Relaxed point defects in GeO2 (P21/c)

Each is one defect in a periodic cell, named by the atoms that it adds and removes. Nearby atoms may have rearranged, and its site needn't be the most stable one. Unless it was free, the lattice is the bulk crystal's, which may come from another functional.

O in place of one Ge atom (Ge35O73, charge -3, atomic moments summing to 0.9 μB), loosely relaxed in r2SCAN:
108
Lattice="8.4648 0 -5.1829 -1.1167 -8.6399 5.2023 -5.1148 0 -10.4239" pbc="T T T"
O 2.242 -0.954 -14.412
Ge 2.814 -2.18 -13.012
Ge 0.12 -2.171 -11.938
O 1.712 -1.23 -11.794
O 3.305 -3.422 -11.621
Ge -2.413 -0.021 -11.484
O -0.927 -1.023 -10.92
O 0.646 -3.331 -10.576
Ge 2.255 -4.33 -10.388
Ge -5.104 -0.007 -10.405
O -3.514 -1 -10.268
Ge 2.279 -0.115 -10.314
O 3.746 -1.078 -10.153
O -1.96 -3.304 -9.911
Ge -0.476 -4.279 -9.328
O 1.131 -5.259 -9.203
O 1.114 -0.987 -9.157
O 2.748 -7.398 -9.047
O 2.745 -3.177 -8.965
Ge 4.354 -2.131 -8.888
Ge -3.026 -2.136 -8.843
O -1.491 -5.478 -8.312
O -1.482 -1.184 -8.335
O 5.831 -1.151 -8.267
O 0.062 -7.466 -8.007
O 0.074 -3.167 -7.953
Ge 1.649 -6.442 -7.867
Ge 1.669 -2.186 -7.785
O -4.141 -1.27 -7.731
O -4.078 -5.505 -7.634
O 3.271 -5.519 -7.603
O 3.25 -1.192 -7.574
O -2.489 -7.503 -7.325
O -2.48 -3.213 -7.317
O 4.837 -3.172 -7.289
Ge -1.005 -6.52 -6.714
Ge 6.33 -2.167 -6.738
Ge -1.052 -2.12 -6.693
O 3.261 -8.05 -6.627
O 0.58 -5.52 -6.605
O 0.62 -1.231 -6.571
O 1.979 -7.618 -6.392
O 2.207 -3.395 -6.405
Ge 3.82 -4.353 -6.265
Ge -3.533 -4.331 -6.272
Ge 3.798 -0.02 -6.256
O -2.036 -5.339 -5.72
O 5.314 -5.317 -5.695
O 5.284 -1.02 -5.685
O -2.001 -1.099 -5.646
O -0.455 -7.684 -5.369
O -0.44 -3.346 -5.381
O 6.866 -3.332 -5.378
Ge 1.132 -4.336 -5.198
Ge 1.101 -0.006 -5.193
O -4.616 -5.338 -5.017
O 2.721 -5.319 -5.014
O 2.712 -0.993 -5.003
O -3.035 -7.623 -4.772
O -3.064 -3.319 -4.714
O 4.292 -3.312 -4.686
O 4.337 -7.529 -4.604
Ge -1.67 -0.002 -4.271
Ge -1.545 -4.276 -4.158
Ge -1.586 -8.615 -4.11
Ge 5.783 -4.321 -4.12
O 0.069 -5.261 -3.98
O 0.053 -0.91 -3.947
O 1.668 -7.437 -3.794
O 1.651 -3.1 -3.816
Ge 3.293 -6.495 -3.659
Ge 3.255 -2.155 -3.661
Ge -4.035 -6.492 -3.631
O -2.55 -5.376 -3.134
O 4.74 -1.156 -3.092
O 4.741 -5.411 -3.036
O -0.939 -7.466 -2.803
O 6.316 -7.481 -2.763
O 6.32 -3.16 -2.766
O -1.016 -3.132 -2.784
Ge 0.603 -6.483 -2.609
Ge 0.558 -2.131 -2.612
O 2.182 -5.482 -2.425
O 2.17 -1.168 -2.422
O -3.351 -7.471 -2.286
O 3.738 -3.163 -2.083
O 3.724 -7.48 -2.032
Ge -2.098 -6.489 -1.563
Ge 5.238 -6.502 -1.53
O -0.491 -5.531 -1.392
O -0.517 -1.222 -1.364
O 6.843 -5.545 -1.343
O 1.092 -7.692 -1.192
O 1.092 -3.385 -1.244
Ge 2.702 -4.333 -1.056
O 4.189 -5.328 -0.477
O -1.561 -7.629 -0.188
O 5.757 -7.648 -0.158
Ge 0.004 -4.33 -0.018
O 1.607 -5.335 0.163
O 3.17 -7.638 0.522
Ge 4.658 -8.635 1.072
O -1.082 -5.283 1.209
O 0.508 -3.188 1.334
O 0.538 -7.424 1.387
Ge 2.137 -6.463 1.544
Ge -0.571 -6.507 2.596
O -0.031 -7.712 3.976

Ge in place of one O atom (Ge37O71, charge +2), loosely relaxed in r2SCAN:
108
Lattice="8.4648 0 -5.1829 -1.1167 -8.6399 5.2023 -5.1148 0 -10.4239" pbc="T T T"
O 2.271 -0.923 -14.397
Ge 2.793 -2.148 -13.012
Ge 0.089 -2.172 -11.939
O 1.732 -1.178 -11.792
O 3.337 -3.341 -11.633
Ge -2.402 -0.029 -11.51
Ge 4.971 -0.051 -11.424
O -0.922 -1.007 -10.916
O 0.637 -3.27 -10.58
Ge 2.248 -4.241 -10.449
O -3.475 -1.07 -10.298
Ge 2.211 -0.095 -10.307
O 3.831 -1.002 -10.222
O -1.959 -3.293 -9.919
O 1.129 -5.151 -9.264
Ge -0.497 -4.24 -9.343
O 2.924 -7.527 -9.234
O 1.128 -0.98 -9.14
O -4.593 -3.083 -9.038
O 2.758 -3.105 -9.007
Ge 4.376 -2.161 -8.858
Ge -2.983 -2.146 -8.875
Ge 1.344 -6.814 -8.671
O -1.464 -5.473 -8.302
O -1.501 -1.155 -8.298
O 5.856 -1.155 -8.28
O -0.162 -7.614 -8.015
O 0.08 -3.176 -7.942
Ge 1.679 -2.189 -7.761
O -4.068 -5.479 -7.645
O 3.27 -1.18 -7.626
O -4.102 -1.107 -7.646
O 3.383 -5.497 -7.529
O -2.526 -7.48 -7.308
O -2.513 -3.154 -7.305
O 4.873 -3.159 -7.299
Ge -1.044 -6.503 -6.701
Ge -1.018 -2.168 -6.728
Ge 6.349 -2.199 -6.728
Ge 2.168 -6.648 -6.582
O 0.597 -1.236 -6.559
O 0.571 -5.568 -6.421
O 2.208 -3.414 -6.393
Ge -3.537 -4.335 -6.283
Ge 3.883 -4.273 -6.26
Ge 3.776 -0.015 -6.275
O -2.062 -5.33 -5.691
O 5.316 -5.332 -5.654
O -2.045 -1.023 -5.677
O 5.299 -1.018 -5.722
O -0.461 -7.67 -5.355
O -0.51 -3.301 -5.347
O 6.874 -3.317 -5.34
Ge 1.054 -4.267 -5.172
Ge 1.121 -0.005 -5.188
O 2.691 -5.44 -5.087
O -4.647 -5.288 -5.026
O 2.708 -1.023 -5.031
O -3.035 -7.635 -4.724
O -3.061 -3.313 -4.704
O 4.272 -3.35 -4.672
O 4.31 -7.64 -4.649
Ge -1.588 -8.631 -4.116
Ge -1.585 -4.312 -4.117
Ge 5.798 -4.318 -4.096
Ge 5.668 -0.123 -4.149
O 0.05 -0.951 -3.959
O 0.03 -5.245 -3.929
O 1.643 -7.443 -3.806
O 1.641 -3.146 -3.813
Ge -4.051 -6.456 -3.699
Ge 3.22 -2.18 -3.659
Ge 3.273 -6.514 -3.589
O -2.596 -5.473 -3.087
O 4.736 -5.467 -3.074
O 4.688 -1.212 -3.088
O -1.039 -7.483 -2.759
O -1.033 -3.162 -2.765
O 6.314 -7.475 -2.701
O 6.316 -3.138 -2.746
Ge 0.543 -6.476 -2.587
Ge 0.563 -2.186 -2.606
O 2.162 -5.503 -2.434
O 2.151 -1.197 -2.437
O -3.601 -7.513 -2.105
O 3.724 -3.194 -2.089
O 3.765 -7.502 -2.049
Ge -2.122 -6.502 -1.503
Ge 5.236 -6.446 -1.503
O -0.521 -5.549 -1.351
O 6.851 -5.525 -1.351
O -0.534 -1.23 -1.406
O 1.068 -7.709 -1.228
O 1.07 -3.396 -1.228
Ge 2.682 -4.338 -1.067
O 4.179 -5.317 -0.475
O -1.595 -7.658 -0.144
Ge 0.068 -0.124 -0.085
O 5.812 -7.569 -0.018
Ge 0.005 -4.327 0.012
O 1.607 -5.309 0.18
O 3.149 -7.657 0.482
Ge -2.664 -8.633 1.111
O -1.066 -5.258 1.243
O 0.533 -7.414 1.366
Ge 2.146 -6.469 1.533
Ge -0.536 -6.487 2.604
O -0.023 -7.756 3.913

Ge in place of one O atom (Ge37O71, charge +4), loosely relaxed in r2SCAN:
108
Lattice="8.4648 0 -5.1829 -1.1167 -8.6399 5.2023 -5.1148 0 -10.4239" pbc="T T T"
O 2.258 -0.953 -14.424
Ge 2.786 -2.166 -13.014
Ge 0.074 -2.181 -11.924
O 1.721 -1.184 -11.793
O 3.355 -3.339 -11.64
Ge 5.04 -0.12 -11.453
Ge -2.397 -0.019 -11.51
O -0.935 -1.004 -10.896
O 0.638 -3.27 -10.569
Ge 2.266 -4.196 -10.458
O -3.468 -1.053 -10.263
O 3.819 -0.959 -10.27
Ge 2.157 -0.143 -10.294
O -1.969 -3.287 -9.924
Ge -0.516 -4.195 -9.336
O 1.172 -5.062 -9.166
O 2.785 -7.505 -9.056
O 1.091 -0.988 -9.123
Ge 1.197 -6.756 -9.028
O -4.596 -3.088 -9.037
O 2.764 -3.064 -9.026
Ge -2.986 -2.163 -8.862
Ge 4.382 -2.136 -8.877
O -1.408 -5.504 -8.314
O -1.519 -1.15 -8.279
O 5.856 -1.147 -8.287
O 0.048 -7.597 -7.999
O 0.087 -3.164 -7.939
Ge 1.688 -2.169 -7.75
O -4.05 -5.498 -7.626
O 3.276 -1.159 -7.642
O -4.111 -1.109 -7.649
O 3.265 -5.531 -7.517
O -2.464 -7.496 -7.314
O -2.501 -3.169 -7.308
O 4.863 -3.157 -7.325
Ge -1.01 -6.496 -6.695
Ge -0.999 -2.178 -6.733
Ge 6.347 -2.211 -6.74
O 0.669 -5.615 -6.516
O 0.606 -1.233 -6.549
Ge 2.234 -6.626 -6.4
O 2.212 -3.406 -6.393
Ge -3.521 -4.344 -6.28
Ge 3.883 -4.243 -6.274
Ge 3.784 -0.018 -6.266
O -2.043 -5.342 -5.692
O 5.289 -5.325 -5.672
O -2.016 -1.056 -5.659
O 5.301 -1.031 -5.723
O -0.464 -7.678 -5.365
O -0.508 -3.329 -5.368
O 6.874 -3.326 -5.351
Ge 1.056 -4.245 -5.173
Ge 1.126 0 -5.183
O 2.7 -5.42 -5.05
O -4.666 -5.294 -5.006
O 2.719 -1.014 -5.023
O -3.083 -7.626 -4.703
O 4.292 -7.648 -4.682
O -3.064 -3.316 -4.713
O 4.273 -3.333 -4.678
Ge -1.624 -8.623 -4.101
Ge -1.589 -4.323 -4.114
Ge 5.799 -4.306 -4.113
Ge 5.664 -0.183 -4.131
O 0.033 -5.269 -3.974
O 0.054 -0.949 -3.958
O 1.632 -7.444 -3.859
O 1.641 -3.145 -3.81
Ge -4.089 -6.445 -3.675
Ge 3.215 -2.179 -3.653
Ge 3.27 -6.539 -3.571
O -2.631 -5.469 -3.076
O 4.722 -5.457 -3.102
O 4.683 -1.202 -3.052
O -1.054 -7.475 -2.763
O -1.033 -3.169 -2.777
O 6.321 -7.458 -2.709
O 6.307 -3.141 -2.74
Ge 0.538 -6.482 -2.591
Ge 0.564 -2.19 -2.608
O 2.156 -5.519 -2.437
O 2.149 -1.19 -2.423
O -3.636 -7.503 -2.089
O 3.769 -7.506 -2.051
O 3.72 -3.198 -2.086
Ge 5.222 -6.406 -1.57
Ge -2.124 -6.495 -1.5
O -0.522 -5.546 -1.362
O -0.537 -1.235 -1.417
O 6.849 -5.524 -1.315
O 1.079 -7.704 -1.227
O 1.071 -3.4 -1.224
Ge 2.675 -4.348 -1.07
O 4.199 -5.313 -0.468
O -1.598 -7.655 -0.146
O 5.787 -7.592 -0.117
Ge 0.081 -0.186 -0.078
Ge 0.008 -4.337 0.012
O 1.618 -5.319 0.189
O 3.197 -7.664 0.509
Ge -2.652 -8.626 1.114
O -1.069 -5.258 1.25
O 0.545 -7.425 1.393
Ge 2.158 -6.477 1.541
Ge -0.529 -6.482 2.613
O -0.029 -7.733 3.986

Ge in place of one O atom (Ge37O71, charge +6), loosely relaxed in r2SCAN:
108
Lattice="8.4648 0 -5.1829 -1.1167 -8.6399 5.2023 -5.1148 0 -10.4239" pbc="T T T"
O 2.3 -0.912 -14.389
Ge 2.804 -2.111 -13.052
Ge 0.19 -2.236 -11.975
O 1.743 -1.224 -11.792
O 3.276 -3.358 -11.6
Ge -2.284 -0.588 -11.583
Ge 4.937 -0.039 -11.442
O -0.817 -1.144 -10.786
O 0.626 -3.364 -10.584
Ge 2.163 -4.32 -10.401
Ge 2.306 -0.025 -10.398
O 3.867 -1.038 -10.229
O -3.388 -0.833 -10.183
O -1.949 -3.321 -9.903
Ge -0.482 -4.324 -9.318
O 1.121 -5.302 -9.174
O 1.301 -1.057 -9.183
Ge -0.217 -0.16 -9.192
O -4.559 -3.077 -9.051
O 2.794 -7.404 -8.991
O 2.804 -3.194 -9.015
Ge -2.946 -2.136 -8.894
Ge 4.363 -2.134 -8.811
O -1.572 -5.568 -8.261
O 5.863 -1.161 -8.27
O -1.476 -1.093 -8.305
O 0.086 -3.163 -7.978
O 0.034 -7.535 -7.942
Ge 1.603 -6.521 -7.79
Ge 1.731 -2.261 -7.766
O -4.084 -5.431 -7.555
O -4.029 -1.197 -7.636
O 3.275 -1.202 -7.613
O 3.13 -5.413 -7.508
O -2.377 -3.145 -7.375
O 4.862 -3.195 -7.283
O -2.624 -7.629 -6.89
Ge -0.947 -6.56 -6.701
Ge -0.928 -2.15 -6.697
Ge 6.329 -2.142 -6.694
O 0.567 -5.566 -6.564
O 0.639 -1.22 -6.609
O 2.21 -7.718 -6.436
O 2.186 -3.38 -6.362
Ge -3.511 -3.909 -6.304
Ge 3.809 -0.027 -6.293
Ge 3.806 -4.285 -6.187
Ge -3.799 -6.482 -6.137
O -2.227 -5.483 -5.721
O 5.301 -5.332 -5.694
O -2.03 -1.034 -5.715
O 5.289 -1.008 -5.667
O -0.533 -3.429 -5.399
O -0.503 -7.709 -5.307
O 6.867 -3.286 -5.35
Ge 1.117 -4.366 -5.167
Ge 1.136 -0.03 -5.217
O 2.723 -5.316 -4.997
O 2.722 -1 -5.044
O -4.597 -5.392 -4.936
O 4.309 -7.644 -4.703
O -3.035 -3.314 -4.672
O 4.323 -3.296 -4.682
Ge -1.552 -4.31 -4.062
Ge 5.778 -4.311 -4.124
Ge -1.581 -0.021 -4.139
Ge 5.766 -0.025 -4.12
O -0.002 -5.314 -3.992
O 0.033 -0.965 -4.011
O 1.655 -7.442 -3.818
O 1.622 -3.138 -3.837
Ge 3.269 -6.481 -3.663
Ge 3.246 -2.186 -3.735
Ge -4.227 -6.326 -3.314
O -2.605 -5.535 -3.122
O 4.758 -5.463 -3.067
O 4.684 -1.114 -3.03
O -1.02 -7.5 -2.756
O 6.352 -3.153 -2.785
O 6.29 -7.512 -2.745
O -1.056 -3.167 -2.743
Ge 0.507 -2.202 -2.666
Ge 0.591 -6.487 -2.593
O 2.084 -1.176 -2.582
O 2.161 -5.481 -2.439
O -3.579 -7.512 -2.099
O 3.736 -7.494 -2.083
O 3.715 -3.103 -2.079
Ge -2.073 -6.503 -1.467
Ge 5.195 -6.491 -1.487
O 6.86 -5.561 -1.368
O -0.509 -5.514 -1.406
O -0.472 -1.198 -1.373
O 1.098 -7.683 -1.193
O 1.115 -3.296 -1.236
Ge 2.702 -4.315 -1.117
O 4.138 -5.342 -0.456
O -1.555 -7.645 -0.129
O 5.756 -7.63 -0.124
Ge -0.01 -4.224 -0.079
Ge 7.328 -8.613 0.008
O 1.56 -5.237 0.115
O 3.165 -7.66 0.528
O -1.06 -5.213 1.156
Ge 2.146 -6.406 1.289
O 0.572 -7.375 1.421
Ge -0.715 -6.457 2.4
O 0 -7.667 3.977

Ge in place of one O atom (Ge37O71, charge +3, atomic moments summing to 0.8 μB), loosely relaxed in r2SCAN:
108
Lattice="8.4648 0 -5.1829 -1.1167 -8.6399 5.2023 -5.1148 0 -10.4239" pbc="T T T"
O 2.267 -0.933 -14.403
Ge 2.789 -2.157 -13.013
Ge 0.081 -2.177 -11.934
O 1.727 -1.183 -11.79
O 3.344 -3.339 -11.636
Ge -2.401 -0.027 -11.511
Ge 5.019 -0.093 -11.442
O -0.928 -1.006 -10.908
O 0.636 -3.272 -10.576
Ge 2.253 -4.223 -10.455
O -3.474 -1.063 -10.285
O 3.825 -0.973 -10.252
Ge 2.179 -0.118 -10.301
O -1.963 -3.292 -9.922
Ge -0.506 -4.226 -9.342
O 2.889 -7.534 -9.158
O 1.145 -5.117 -9.23
O 1.109 -0.985 -9.132
O -4.595 -3.085 -9.037
O 2.762 -3.084 -9.02
Ge -2.984 -2.156 -8.873
Ge 4.378 -2.145 -8.869
Ge 1.303 -6.795 -8.774
O -1.443 -5.489 -8.305
O -1.511 -1.153 -8.289
O 5.855 -1.15 -8.285
O -0.086 -7.62 -7.989
O 0.084 -3.173 -7.944
Ge 1.683 -2.182 -7.758
O -4.061 -5.486 -7.638
O 3.274 -1.169 -7.636
O -4.105 -1.108 -7.646
O 3.329 -5.504 -7.535
O -2.503 -7.489 -7.311
O -2.508 -3.161 -7.307
O 4.868 -3.155 -7.312
Ge -1.04 -6.501 -6.695
Ge -1.006 -2.178 -6.734
Ge 6.348 -2.203 -6.732
O 0.602 -1.237 -6.556
Ge 2.185 -6.623 -6.519
O 0.605 -5.579 -6.467
O 2.21 -3.412 -6.395
Ge -3.532 -4.338 -6.283
Ge 3.885 -4.257 -6.269
Ge 3.78 -0.016 -6.271
O -2.057 -5.333 -5.689
O 5.302 -5.329 -5.664
O -2.024 -1.043 -5.667
O 5.306 -1.017 -5.723
O -0.464 -7.671 -5.355
O -0.509 -3.314 -5.357
O 6.873 -3.321 -5.345
Ge 1.054 -4.253 -5.171
Ge 1.124 -0.004 -5.187
O 2.692 -5.44 -5.084
O -4.655 -5.292 -5.02
O 2.714 -1.02 -5.03
O -3.053 -7.631 -4.717
O 4.301 -7.646 -4.671
O -3.065 -3.312 -4.709
O 4.271 -3.345 -4.675
Ge -1.605 -8.629 -4.108
Ge -1.588 -4.313 -4.115
Ge 5.797 -4.314 -4.102
Ge 5.668 -0.142 -4.141
O 0.03 -5.256 -3.952
O 0.053 -0.95 -3.958
O 1.639 -7.445 -3.835
O 1.641 -3.145 -3.812
Ge -4.058 -6.449 -3.694
Ge 3.218 -2.178 -3.658
Ge 3.275 -6.527 -3.583
O -2.611 -5.469 -3.08
O 4.732 -5.468 -3.085
O 4.687 -1.207 -3.075
O -1.048 -7.48 -2.76
O -1.033 -3.163 -2.77
O 6.316 -7.471 -2.696
O 6.312 -3.14 -2.744
Ge 0.541 -6.48 -2.591
Ge 0.564 -2.186 -2.605
O 2.159 -5.512 -2.44
O 2.15 -1.194 -2.433
O -3.619 -7.505 -2.094
O 3.721 -3.196 -2.089
O 3.769 -7.503 -2.049
Ge -2.121 -6.498 -1.499
Ge 5.232 -6.43 -1.52
O -0.521 -5.547 -1.358
O -0.536 -1.23 -1.409
O 6.851 -5.521 -1.34
O 1.073 -7.707 -1.23
O 1.069 -3.398 -1.227
Ge 2.677 -4.343 -1.071
O 4.183 -5.315 -0.472
O -1.597 -7.657 -0.143
Ge 0.073 -0.147 -0.08
O 5.815 -7.558 -0.019
Ge 0.005 -4.331 0.011
O 1.61 -5.313 0.182
O 3.168 -7.659 0.494
Ge -2.657 -8.629 1.117
O -1.069 -5.26 1.244
O 0.537 -7.42 1.378
Ge 2.148 -6.472 1.535
Ge -0.533 -6.484 2.608
O -0.024 -7.743 3.948

Ge in place of one O atom (Ge37O71, charge +1, atomic moments summing to 0.8 μB), loosely relaxed in r2SCAN:
108
Lattice="8.4648 0 -5.1829 -1.1167 -8.6399 5.2023 -5.1148 0 -10.4239" pbc="T T T"
O 2.268 -0.925 -14.399
Ge 2.786 -2.155 -13.013
Ge 0.089 -2.179 -11.943
O 1.706 -1.211 -11.81
O 3.323 -3.348 -11.631
Ge -2.406 -0.032 -11.509
Ge 4.977 -0.005 -11.449
O -0.93 -1.014 -10.923
O 0.633 -3.287 -10.579
Ge 2.246 -4.25 -10.429
Ge 2.208 -0.021 -10.356
O -3.485 -1.074 -10.302
O 3.836 -0.998 -10.229
O -1.956 -3.296 -9.912
Ge -0.49 -4.251 -9.333
O 2.921 -7.519 -9.241
O 1.135 -5.171 -9.236
O 1.138 -0.955 -9.166
O -4.601 -3.096 -9.043
O 2.759 -3.103 -9.007
Ge -2.994 -2.146 -8.874
Ge 4.371 -2.136 -8.878
Ge 1.369 -6.811 -8.598
O -1.476 -5.471 -8.302
O -1.498 -1.164 -8.308
O 5.859 -1.153 -8.28
O -0.175 -7.606 -8.015
O 0.081 -3.166 -7.949
Ge 1.676 -2.169 -7.785
O -4.099 -1.135 -7.659
O -4.074 -5.474 -7.642
O 3.271 -1.176 -7.62
O 3.386 -5.522 -7.546
O -2.536 -7.477 -7.31
O -2.508 -3.156 -7.307
O 4.865 -3.157 -7.307
Ge -1.056 -6.495 -6.692
Ge -1.018 -2.158 -6.729
Ge 6.341 -2.2 -6.735
O 0.601 -1.226 -6.567
Ge 2.172 -6.792 -6.519
O 0.552 -5.57 -6.446
O 2.205 -3.415 -6.407
Ge -3.544 -4.324 -6.281
Ge 3.866 -4.298 -6.289
Ge 3.774 -0.015 -6.271
O -2.076 -5.316 -5.693
O 5.318 -5.334 -5.668
O -2.04 -1.002 -5.688
O 5.297 -1.02 -5.719
O -0.503 -3.297 -5.356
O -0.545 -7.638 -5.33
O 6.867 -3.321 -5.348
Ge 1.06 -4.288 -5.201
Ge 1.122 -0.003 -5.186
O 2.685 -5.478 -5.097
O -4.642 -5.284 -5.023
O 2.706 -1.026 -5.031
O -3.055 -7.642 -4.727
O 4.259 -3.369 -4.686
O -3.058 -3.299 -4.711
O 4.336 -7.624 -4.611
Ge -1.591 -8.622 -4.113
Ge -1.578 -4.303 -4.127
Ge 5.788 -4.326 -4.106
Ge 5.671 -0.117 -4.148
O 0.051 -0.951 -3.962
O 0.038 -5.24 -3.938
O 1.636 -3.15 -3.825
O 1.66 -7.441 -3.726
Ge -4.044 -6.453 -3.686
Ge 3.218 -2.194 -3.669
Ge 3.277 -6.511 -3.57
O -2.578 -5.458 -3.098
O 4.741 -5.464 -3.059
O 4.685 -1.22 -3.101
O -1.012 -7.477 -2.754
O -1.032 -3.159 -2.77
O 6.308 -3.157 -2.759
O 6.32 -7.475 -2.692
Ge 0.56 -6.466 -2.581
Ge 0.563 -2.188 -2.609
O 2.174 -5.481 -2.417
O 2.151 -1.203 -2.442
O -3.508 -7.515 -2.149
O 3.723 -3.195 -2.088
O 3.771 -7.496 -2.028
Ge -2.099 -6.496 -1.513
Ge 5.243 -6.449 -1.488
O -0.508 -5.536 -1.352
O -0.537 -1.232 -1.405
O 6.854 -5.527 -1.34
O 1.073 -7.698 -1.202
O 1.069 -3.391 -1.224
Ge 2.684 -4.331 -1.056
O 4.179 -5.32 -0.464
O -1.583 -7.647 -0.138
Ge 0.061 -0.115 -0.085
O 5.81 -7.568 -0.008
Ge 0.005 -4.324 0.015
O 1.607 -5.307 0.187
O 3.145 -7.659 0.488
Ge -2.662 -8.626 1.111
O -1.071 -5.265 1.238
O 0.53 -7.415 1.374
Ge 2.14 -6.47 1.537
Ge -0.537 -6.484 2.607
O -0.026 -7.759 3.91

Ge in place of one O atom (Ge37O71, charge +5, atomic moments summing to 0.7 μB), loosely relaxed in r2SCAN:
108
Lattice="8.4648 0 -5.1829 -1.1167 -8.6399 5.2023 -5.1148 0 -10.4239" pbc="T T T"
O 2.289 -0.923 -14.395
Ge 2.801 -2.109 -13.046
Ge 0.173 -2.23 -11.979
O 1.726 -1.21 -11.798
O 3.267 -3.329 -11.627
Ge -2.308 -0.529 -11.6
Ge 4.938 -0.037 -11.444
O -0.844 -1.112 -10.807
O 0.621 -3.344 -10.582
Ge 2.168 -4.299 -10.406
Ge 2.296 -0.017 -10.406
O 3.86 -1.027 -10.232
O -3.412 -0.869 -10.208
O -1.946 -3.316 -9.903
Ge -0.478 -4.32 -9.318
O 1.127 -5.281 -9.171
O 1.28 -1.032 -9.184
Ge -0.248 -0.14 -9.212
O 2.766 -7.399 -9.023
O 2.789 -3.159 -9.016
O -4.561 -3.082 -9.046
Ge -2.953 -2.14 -8.889
Ge 4.366 -2.133 -8.82
O -1.557 -5.545 -8.258
O 5.864 -1.158 -8.268
O -1.482 -1.097 -8.312
O 0.05 -7.521 -7.955
O 0.079 -3.154 -7.977
Ge 1.632 -6.505 -7.801
Ge 1.725 -2.243 -7.766
O -4.038 -1.174 -7.653
O 3.196 -5.46 -7.552
O 3.277 -1.191 -7.614
O -4.061 -5.519 -7.453
O -2.413 -3.144 -7.357
O 4.859 -3.19 -7.285
O -2.61 -7.594 -7.006
Ge -0.94 -6.545 -6.723
Ge -0.946 -2.157 -6.698
Ge 6.328 -2.153 -6.694
O 0.584 -5.563 -6.57
O 0.63 -1.223 -6.601
O 2.211 -7.715 -6.44
O 2.195 -3.399 -6.386
Ge -3.543 -3.972 -6.295
Ge 3.806 -0.022 -6.285
Ge 3.816 -4.314 -6.217
Ge -3.738 -6.57 -5.928
O -2.184 -5.442 -5.713
O 5.308 -5.341 -5.683
O -2.03 -1.028 -5.712
O 5.286 -1.01 -5.667
O -0.517 -3.418 -5.397
O 6.872 -3.304 -5.35
O -0.512 -7.694 -5.322
Ge 1.123 -4.367 -5.177
Ge 1.132 -0.023 -5.21
O -4.636 -5.26 -4.975
O 2.726 -5.326 -5.01
O 2.72 -1.004 -5.043
O 4.306 -7.644 -4.696
O -3.025 -3.292 -4.688
O 4.321 -3.312 -4.694
Ge -1.555 -4.313 -4.079
Ge 5.784 -4.319 -4.12
Ge -1.575 -0.014 -4.133
Ge 5.765 -0.017 -4.12
O 0.009 -5.307 -3.989
O 0.034 -0.967 -4.004
O 1.649 -7.438 -3.823
O 1.627 -3.146 -3.843
Ge 3.266 -6.481 -3.663
Ge 3.252 -2.2 -3.739
Ge -4.17 -6.401 -3.409
O -2.602 -5.498 -3.096
O 4.751 -5.465 -3.069
O 4.683 -1.122 -3.042
O -1.029 -7.492 -2.767
O 6.341 -3.148 -2.786
O 6.299 -7.501 -2.744
O -1.055 -3.172 -2.749
Ge 0.508 -2.216 -2.664
Ge 0.587 -6.486 -2.595
O 2.088 -1.196 -2.579
O 2.161 -5.486 -2.43
O -3.575 -7.518 -2.092
O 3.734 -7.493 -2.081
O 3.713 -3.117 -2.08
Ge -2.079 -6.5 -1.473
Ge 5.198 -6.489 -1.493
O 6.846 -5.554 -1.357
O -0.503 -5.526 -1.391
O -0.478 -1.211 -1.376
O 1.092 -7.688 -1.199
O 1.109 -3.324 -1.231
Ge 2.702 -4.327 -1.097
O 4.149 -5.339 -0.456
O -1.56 -7.649 -0.136
O 5.75 -7.637 -0.135
Ge -0.003 -4.251 -0.054
Ge 7.323 -8.625 0.003
O 1.573 -5.255 0.161
O 3.161 -7.652 0.54
O -1.047 -5.222 1.195
O 0.555 -7.387 1.418
Ge 2.134 -6.428 1.373
Ge -0.675 -6.461 2.466
O -0.003 -7.675 3.969
